Relaxed surfaces of CaNa6S4O16 (P-1)

Miller indices refer to the conventional cell with roughly a = 5.6 Å, b = 8.9 Å, c = 6.8 Å, alpha = 90.5°, beta = 91.0°, gamma = 90.3°. A slab's termination, or an adsorbate's site, needn't be the most stable one. Unless it was free, the lattice is the bulk crystal's, which may come from another functional.

A (010) slab (2 Ca, 12 Na, 32 O and 8 S atoms), relaxed in r2SCAN+rVV10 with the first 31 atoms held:
54
Lattice="5.6113 0 0 -0.0656 6.8001 0 0 0 32.8528" pbc="T T F"
O 5.543 6.75 11.831
O 2.721 2.576 11.919
O 2.782 0.184 12.24
O 0.07 4.407 12.26
Na 2.611 4.744 12.703
S 2.794 1.481 12.908
O 4.036 1.647 13.71
O 1.637 1.606 13.835
Ca 0 0 14.258
O 3.909 5.194 14.68
O 1.509 5.153 14.806
S 2.752 5.319 15.607
Na 2.934 2.056 15.812
O 5.476 2.393 16.256
O 2.764 6.617 16.276
O 2.825 4.224 16.597
O 0.002 0.05 16.685
Na 5.563 4.586 16.887
S 5.592 1.383 17.325
O 1.222 1.595 18.11
O 4.431 1.505 18.244
Na 2.794 3.203 18.631
Na 2.761 6.603 18.631
O 1.157 4.902 19.017
O 4.367 4.812 19.152
S -0.004 5.024 19.937
Na 0.025 1.821 20.375
O -0.026 6.356 20.577
O 2.763 2.182 20.665
O 0.113 4.013 21.006
O 2.759 6.59 20.986
O 5.531 3.088 7.808
O 5.506 0.648 7.862
Na 5.537 5.269 8.201
S 5.556 1.884 8.652
O 1.179 1.897 9.499
O 4.391 1.921 9.594
Na 2.766 3.484 9.803
Na 2.803 0.307 9.98
O 1.15 5.305 10.274
O 4.346 5.215 10.367
S -0.033 5.42 11.185
Na 0.001 2.214 11.634
Na 2.538 4.35 21.445
S 2.844 1.089 21.666
O 4.12 1.248 22.428
O 1.699 1.213 22.614
Ca 5.499 6.207 22.928
O 3.959 4.478 23.196
O 1.737 5.215 23.747
S 3.095 4.977 24.319
Na 3.159 1.792 24.556
O 3.701 6.267 24.753
O 3.032 3.974 25.371

A (001) slab (6 Ca, 36 Na, 96 O and 24 S atoms), relaxed in r2SCAN+rVV10 with the first 64 atoms held:
162
Lattice="8.7549 0 0 0.0545 11.2225 0 0 0 35.3996" pbc="T T F"
O 6.867 0.145 13.387
O 2.466 2.879 13.375
O 6.894 5.756 13.387
O 2.494 8.49 13.375
Na 4.544 2.838 14.303
Na 4.571 8.449 14.303
O 6.622 2.797 15.232
O 2.221 5.53 15.219
O 6.649 8.408 15.232
O 2.248 11.142 15.219
Na 6.335 0.06 15.606
Na 1.781 2.991 15.576
Na 6.362 5.672 15.606
Na 1.808 8.603 15.576
O 4.088 1.268 15.934
O 4.116 6.879 15.934
O 4.242 4.476 16.017
O 4.269 10.087 16.017
O 8.574 1.704 16.114
O 8.459 4.103 16.079
O 8.602 7.315 16.114
O 8.486 9.715 16.079
S 3.307 0.031 16.181
S 3.335 5.642 16.181
S 7.66 2.865 16.281
S 7.687 8.476 16.281
O 2.728 0.055 17.54
O 2.756 5.666 17.54
O 7.05 2.856 17.607
O 7.078 8.467 17.607
Ca 0.306 0.064 17.7
Na 4.697 2.87 17.7
Ca 0.333 5.675 17.7
Na 4.724 8.481 17.7
O 2.344 2.884 17.792
O 2.371 8.495 17.792
O 6.638 0.074 17.859
O 6.666 5.685 17.859
S 1.734 2.875 19.119
S 1.762 8.486 19.119
S 6.059 0.098 19.219
S 6.087 5.709 19.219
O 0.935 1.636 19.321
O 0.82 4.036 19.285
O 0.963 7.247 19.321
O 0.847 9.647 19.285
O 5.152 1.264 19.382
O 5.179 6.875 19.382
O 5.306 4.472 19.466
O 5.333 10.083 19.466
Na 3.032 0.068 19.794
Na 7.614 2.748 19.824
Na 3.059 5.679 19.794
Na 7.641 8.36 19.824
O 7.173 0.209 20.181
O 2.772 2.943 20.168
O 7.2 5.82 20.181
O 2.8 8.554 20.168
Na 4.85 2.902 21.096
Na 4.877 8.513 21.096
O 6.928 2.861 22.025
O 2.527 5.595 22.012
O 6.955 8.472 22.025
O 2.554 11.206 22.012
O 2.439 4.422 7.523
Na 4.174 2.885 7.614
O 3.346 6.607 8.177
O 6.063 2.337 8.621
S 2.903 5.287 8.64
O 3.088 1.281 8.669
Na 1.702 8.217 8.738
O 1.634 10.595 8.718
Na 1.321 2.875 8.809
Na 5.851 5.884 8.812
O 6.033 8.142 8.846
Na 6.072 11.11 8.79
O 7.807 4.014 9.012
O 7.899 9.649 9.128
O 4.008 10.294 9.149
O 8.246 1.659 9.33
O 4.061 4.572 9.267
O 8.259 7.26 9.261
S 2.853 11.191 9.311
S 7.211 2.725 9.471
O 1.808 5.439 9.629
S 7.296 8.365 9.568
O 2.495 0.185 10.748
Ca 0.12 11.111 10.721
Ca 8.607 5.525 10.821
Na 4.635 8.651 10.815
Na 4.425 2.89 10.908
O 6.796 2.862 10.868
O 2.108 2.974 10.993
O 2.355 8.354 10.956
O 7.035 8.402 11.013
O 6.339 0.021 11.054
O 6.285 5.651 11.064
S 1.601 8.349 12.211
S 1.452 2.841 12.293
O 0.849 7.064 12.343
O 0.633 9.474 12.265
S 5.758 0.072 12.415
O 0.671 1.581 12.398
S 5.747 5.683 12.443
O 0.518 3.99 12.491
O 4.899 1.279 12.574
O 4.858 6.86 12.607
O 4.942 4.461 12.702
O 4.974 10.095 12.667
Na 2.726 0.04 12.98
Na 7.364 2.568 13.044
Na 2.7 5.566 12.983
Na 7.559 8.178 13.135
Na 1.863 3.173 22.264
Na 6.641 0.088 22.42
Na 6.722 5.785 22.416
Na 2.058 8.783 22.355
O 4.448 1.256 22.732
O 4.479 6.89 22.697
O 4.564 4.491 22.792
O 4.522 10.072 22.826
O 0.149 7.36 22.909
S 3.609 0.057 22.984
S 3.675 5.668 22.956
O 8.751 9.77 23.002
O 0.034 1.877 23.134
O 8.573 4.287 23.057
S 7.97 8.51 23.107
S 7.82 3.002 23.189
O 3.027 0.107 24.345
O 3.136 5.7 24.336
O 2.386 2.949 24.386
O 7.067 2.997 24.443
O 7.314 8.377 24.407
O 2.625 8.489 24.532
Na 4.996 8.46 24.492
Na 4.786 2.7 24.584
Ca 0.814 5.826 24.578
Ca 0.547 0.24 24.678
O 6.927 11.166 24.651
S 2.125 2.985 25.832
O 7.613 5.912 25.771
S 2.21 8.626 25.929
S 6.569 0.16 26.089
O 1.163 4.091 26.139
O 5.361 6.779 26.133
O 1.175 9.692 26.07
O 5.413 1.057 26.251
O 1.522 1.702 26.272
O 1.614 7.337 26.388
Na 3.35 0.241 26.61
O 3.388 3.209 26.554
Na 3.57 5.467 26.588
Na 8.1 8.476 26.591
O 7.787 0.756 26.681
Na 7.719 3.133 26.662
O 6.333 10.07 26.73
S 6.518 6.064 26.76
O 3.358 9.014 26.778
O 6.075 4.743 27.223
Na 5.247 8.466 27.786
O 6.982 6.929 27.877
